Relaxed point defects in FeNiSi4 (P4/mmm)

Each is one defect in a periodic cell, named by the atoms that it adds and removes. Nearby atoms may have rearranged, and its site needn't be the most stable one. Unless it was free, the lattice is the bulk crystal's, which may come from another functional.

As in place of one Fe atom (AsFe7Ni8Si32), relaxed in r2SCAN:
48
Lattice="0 7.5481 -5.3686 7.5481 0 -5.3686 0 -7.5481 -5.3686" pbc="T T T"
Ni 5.67 -1.878 -13.425
Ni 5.67 1.878 -13.425
Si 2.063 0 -12.176
Si 5.644 -3.753 -12.048
Si 3.795 -1.904 -12.048
Si 5.656 0 -12.01
Si 3.795 1.904 -12.048
Si 5.644 3.753 -12.048
Fe 3.747 0 -10.737
Si 5.656 0 -9.465
Si 5.644 -3.753 -9.427
Si 3.795 -1.904 -9.427
Si 3.795 1.904 -9.427
Si 5.644 3.753 -9.427
Si 2.063 0 -9.299
Ni 1.878 -1.878 -8.057
Ni 1.878 1.878 -8.057
Ni 5.67 -1.878 -8.049
Ni 5.67 1.878 -8.049
Si 0 -5.485 -6.807
Si 5.485 0 -6.807
Si 0 5.485 -6.807
Si 1.904 -3.753 -6.679
Si 3.753 -1.904 -6.679
Si 3.753 1.904 -6.679
Si 1.904 3.753 -6.679
Si 0 -1.892 -6.641
Si 1.892 0 -6.641
Si 0 1.892 -6.641
Fe 0 -3.801 -5.369
Fe 3.774 -3.774 -5.369
Fe 0 0 -5.369
Fe 3.801 0 -5.369
Fe 0 3.801 -5.369
Fe 3.774 3.774 -5.369
Si 1.904 -3.753 -4.058
Si 0 -1.892 -4.096
Si 3.753 -1.904 -4.058
Si 1.892 0 -4.096
Si 0 1.892 -4.096
Si 3.753 1.904 -4.058
Si 1.904 3.753 -4.058
Si 0 -5.485 -3.93
Si 5.485 0 -3.93
Si 0 5.485 -3.93
Ni 1.878 -1.878 -2.681
Ni 1.878 1.878 -2.681
As 0 0 0

As in place of one Ni atom (AsFe8Ni7Si32), relaxed in r2SCAN:
48
Lattice="0 7.5481 -5.3686 7.5481 0 -5.3686 0 -7.5481 -5.3686" pbc="T T T"
Ni 5.667 1.887 -13.422
Si 5.672 -3.758 -12.051
Si 3.79 -1.876 -12.051
Si 7.532 -1.898 -12.051
Si 1.887 0.004 -12.072
Si 5.65 -0.016 -12.051
Si 3.77 1.887 -12.072
Si 5.65 3.79 -12.051
Si 7.532 5.672 -12.051
Si 7.411 1.887 -11.936
Fe 7.547 -3.773 -10.735
Fe 3.775 -0.001 -10.735
Fe 7.547 -0.001 -10.739
Fe 3.775 3.775 -10.735
Fe 7.547 3.775 -10.739
Fe 7.547 7.547 -10.735
Si 7.411 -5.661 -9.539
Si 1.887 -0.137 -9.539
Si 3.911 1.887 -9.539
Si 5.65 -3.758 -9.423
Si 3.79 -1.898 -9.423
Si 7.532 -1.876 -9.423
Si 5.672 -0.016 -9.423
Si 5.672 3.79 -9.423
Si 7.532 5.65 -9.423
Ni 1.887 -1.881 -8.053
Ni 5.661 -1.887 -8.053
As 1.887 1.887 -8.053
Ni 5.655 1.887 -8.053
Ni 1.887 5.655 -8.053
Ni 5.661 5.661 -8.053
Si 0.004 -5.661 -6.703
Si 1.887 -3.778 -6.703
Si 3.79 -1.898 -6.683
Si 5.672 -0.016 -6.683
Si 1.887 -0.137 -6.567
Si 3.911 1.887 -6.567
Si 1.887 3.911 -6.567
Fe 3.775 -0.001 -5.37
Fe 3.775 3.775 -5.37
Si 1.887 -3.637 -4.17
Si 3.79 -1.876 -4.055
Si 5.65 -0.016 -4.055
Si 1.887 0.004 -4.034
Si 0.004 1.887 -4.034
Si 3.77 1.887 -4.034
Si 1.887 3.77 -4.034
Ni 1.887 1.887 -2.684

As in place of one Si atom (AsFe8Ni8Si31), relaxed in r2SCAN:
48
Lattice="0 7.5481 -5.3686 7.5481 0 -5.3686 0 -7.5481 -5.3686" pbc="T T T"
Si 3.774 -1.887 -12.05
Si 5.662 -0.01 -12.052
Si 5.662 3.784 -12.052
Si 5.664 -3.783 -12.043
Si 1.884 0.009 -12.043
Si 3.772 1.887 -12.048
Fe 0 0.017 -10.721
Fe 3.778 -0.002 -10.747
Si 5.616 -3.729 -9.421
Si 3.774 -1.887 -9.427
Si 1.932 -0.045 -9.421
Si 5.662 0.001 -9.437
As 0 1.887 -9.386
Si 3.777 1.887 -9.44
Si 5.662 3.773 -9.437
Ni 5.652 1.887 -8.066
Ni 5.639 -5.661 -8.043
Ni 1.885 -1.906 -8.048
Ni 5.663 -1.868 -8.048
Ni 1.909 1.887 -8.043
Ni 5.663 5.642 -8.048
Si 1.884 -3.783 -6.675
Si 0 -1.902 -6.674
Si 3.774 -1.887 -6.682
Si 1.886 -0.01 -6.684
Si 5.664 0.009 -6.675
Si 3.777 1.887 -6.68
Si 1.886 3.784 -6.684
Si 0 5.676 -6.674
Si 0 1.887 -6.622
Fe 0 -3.791 -5.352
Fe 3.778 -3.772 -5.378
Fe 0 -0.007 -5.373
Fe 3.77 -0.002 -5.378
Fe 0 3.781 -5.373
Fe 3.77 3.776 -5.378
Si 1.932 -3.729 -4.052
Si 0 -1.888 -4.057
Si 3.774 -1.887 -4.059
Si 1.886 0.001 -4.068
Si 5.616 -0.045 -4.052
Si 0 1.887 -4.058
Si 3.771 1.887 -4.071
Si 1.886 3.773 -4.068
Si 0 5.662 -4.057
Ni 1.885 -1.868 -2.679
Ni 1.896 1.887 -2.698
Si 0 1.887 -1.37
